Relaxed structures: Fm-3m NaBr(100) on R-3m Cs2O(0001)

5 cells of NaBr(100) on 6 of Cs2O(0001), with [011] along [1-210]; the film is strained by +3.7% and −0.2% in the plane and −0.4% along its normal. The learned potential PET-MAD placed the film on the substrate, for up to three pairs of terminations. DFT then relaxed up to 6 Å on each side of the interface, with the rest of the substrate held and the rest of the film rigid, and the same atoms of each slab alone.

The interface (35 Br, 36 Cs, 35 Na and 18 O atoms), relaxed in r2SCAN+rVV10:
124
Lattice="4.1547 0 0 0 21.5882 0 0 0 50.4" pbc="T T F"
Cs 0.005 0.002 6.676
Cs 2.083 3.6 6.676
Cs 0.005 7.198 6.676
Cs 2.083 10.796 6.676
Cs 0.005 14.394 6.676
Cs 2.083 17.992 6.676
O 4.153 2.414 8.227
O 2.076 6.012 8.227
O 4.153 9.61 8.227
O 2.076 13.208 8.227
O 4.153 16.806 8.227
O 2.076 20.404 8.227
Cs 2.085 1.201 9.694
Cs 0.007 4.799 9.694
Cs 2.085 8.397 9.694
Cs 0.007 11.995 9.694
Cs 2.085 15.593 9.694
Cs 0.007 19.191 9.694
Cs 0 2.399 13.008
Cs 2.077 5.997 13.008
Cs 0 9.595 13.008
Cs 2.077 13.193 13.008
Cs 0 16.791 13.008
Cs 2.077 20.389 13.008
O 2.077 1.199 14.525
O 0 4.797 14.525
O 2.077 8.395 14.525
O 0 11.994 14.525
O 2.077 15.591 14.525
O 0 19.19 14.525
Cs 0 0 16.042
Cs 2.077 3.598 16.042
Cs 0 7.196 16.042
Cs 2.077 10.794 16.042
Cs 0 14.392 16.042
Cs 2.077 17.99 16.042
Cs 2.066 1.189 19.295
Cs 0.028 4.828 19.308
Cs 0.008 19.168 19.326
Cs 2.058 8.433 19.379
Cs 0.023 12.006 19.418
Cs 2.055 15.57 19.39
O 2.122 3.607 20.765
O 4.123 7.221 20.849
O 2.097 17.976 20.844
O 4.124 21.566 20.779
O 2.112 10.824 20.93
O 4.125 14.394 20.922
Cs 0.022 2.396 22.274
Cs 2.083 5.992 22.336
Cs 2.069 20.385 22.319
Cs 4.151 9.609 22.418
Cs 4.143 16.819 22.385
Cs 2.098 13.221 22.452
Br 3.302 2.515 26.026
Br 3.35 6.843 25.989
Br 3.306 11.154 25.997
Br 3.305 15.444 26
Br 3.352 19.767 25.997
Na 1.251 0.352 26.1
Na 1.242 4.677 26.105
Na 1.258 8.992 26.095
Na 1.22 13.298 26.113
Na 1.257 17.611 26.096
Na 3.325 6.831 28.949
Br 1.247 0.345 28.99
Na 3.323 2.509 28.962
Br 1.246 4.674 28.991
Br 1.246 8.987 28.985
Na 3.319 11.142 28.951
Br 1.239 13.299 28.994
Na 3.318 15.456 28.953
Br 1.245 17.613 28.986
Na 3.325 19.773 28.952
Na 1.246 0.348 31.909
Br 3.323 2.507 31.909
Na 1.246 4.666 31.909
Br 3.323 6.825 31.909
Na 1.246 8.984 31.909
Br 3.323 11.143 31.909
Na 1.246 13.301 31.909
Br 3.323 15.46 31.909
Na 1.246 17.619 31.909
Br 3.323 19.778 31.909
Br 1.246 0.348 34.841
Na 3.323 2.507 34.841
Br 1.246 4.666 34.841
Na 3.323 6.825 34.841
Br 1.246 8.984 34.841
Na 3.323 11.143 34.841
Br 1.246 13.301 34.841
Na 3.323 15.46 34.841
Br 1.246 17.619 34.841
Na 3.323 19.778 34.841
Na 1.246 0.348 37.773
Br 3.323 2.507 37.773
Na 1.246 4.666 37.773
Br 3.323 6.825 37.773
Na 1.246 8.984 37.773
Br 3.323 11.143 37.773
Na 1.246 13.301 37.773
Br 3.323 15.46 37.773
Na 1.246 17.619 37.773
Br 3.323 19.778 37.773
Br 1.245 0.345 40.689
Na 3.333 2.51 40.727
Br 1.245 4.663 40.689
Na 3.333 6.828 40.727
Br 1.245 8.98 40.689
Na 3.333 11.146 40.727
Br 1.245 13.298 40.689
Na 3.333 15.463 40.727
Br 1.245 17.616 40.689
Na 3.333 19.781 40.727
Na 1.25 0.346 43.572
Na 1.25 4.664 43.572
Na 1.25 8.981 43.572
Na 1.25 13.299 43.572
Na 1.25 17.617 43.572
Br 3.325 2.502 43.695
Br 3.325 6.82 43.695
Br 3.325 11.138 43.695
Br 3.325 15.455 43.695
Br 3.325 19.773 43.695

The strained slab of Fm-3m NaBr(100) alone (35 Br and 35 Na atoms), relaxed in r2SCAN+rVV10:
70
Lattice="4.1547 0 0 0 21.5882 0 0 0 30.72" pbc="T T F"
Br 3.329 2.495 6.51
Br 3.334 6.81 6.508
Br 3.325 11.126 6.506
Br 3.33 15.443 6.508
Br 3.327 19.762 6.508
Na 1.258 0.34 6.635
Na 1.26 4.652 6.634
Na 1.26 8.969 6.63
Na 1.252 13.288 6.63
Na 1.254 17.609 6.631
Br 1.25 0.335 9.512
Na 3.329 2.493 9.469
Br 1.257 4.655 9.51
Na 3.318 6.811 9.471
Br 1.24 8.97 9.51
Na 3.324 11.13 9.464
Br 1.25 13.286 9.51
Na 3.329 15.445 9.465
Br 1.245 17.607 9.509
Na 3.325 19.761 9.469
Na 1.247 0.338 12.428
Br 3.325 2.497 12.428
Na 1.247 4.656 12.428
Br 3.325 6.814 12.428
Na 1.247 8.973 12.428
Br 3.325 11.132 12.428
Na 1.247 13.291 12.428
Br 3.325 15.45 12.428
Na 1.247 17.609 12.428
Br 3.325 19.767 12.428
Br 1.247 0.338 15.36
Na 3.325 2.497 15.36
Br 1.247 4.656 15.36
Na 3.325 6.814 15.36
Br 1.247 8.973 15.36
Na 3.325 11.132 15.36
Br 1.247 13.291 15.36
Na 3.325 15.45 15.36
Br 1.247 17.609 15.36
Na 3.325 19.767 15.36
Na 1.247 0.338 18.291
Br 3.325 2.497 18.291
Na 1.247 4.656 18.291
Br 3.325 6.814 18.291
Na 1.247 8.973 18.291
Br 3.325 11.132 18.291
Na 1.247 13.291 18.291
Br 3.325 15.45 18.291
Na 1.247 17.609 18.291
Br 3.325 19.767 18.291
Br 1.246 0.335 21.208
Na 3.334 2.5 21.246
Br 1.246 4.652 21.208
Na 3.334 6.818 21.246
Br 1.246 8.97 21.208
Na 3.334 11.135 21.246
Br 1.246 13.287 21.208
Na 3.334 15.453 21.246
Br 1.246 17.605 21.208
Na 3.334 19.771 21.246
Na 1.251 0.336 24.091
Na 1.251 4.653 24.091
Na 1.251 8.971 24.091
Na 1.251 13.289 24.091
Na 1.251 17.606 24.091
Br 3.326 2.492 24.214
Br 3.326 6.81 24.214
Br 3.326 11.127 24.214
Br 3.326 15.445 24.214
Br 3.326 19.762 24.214
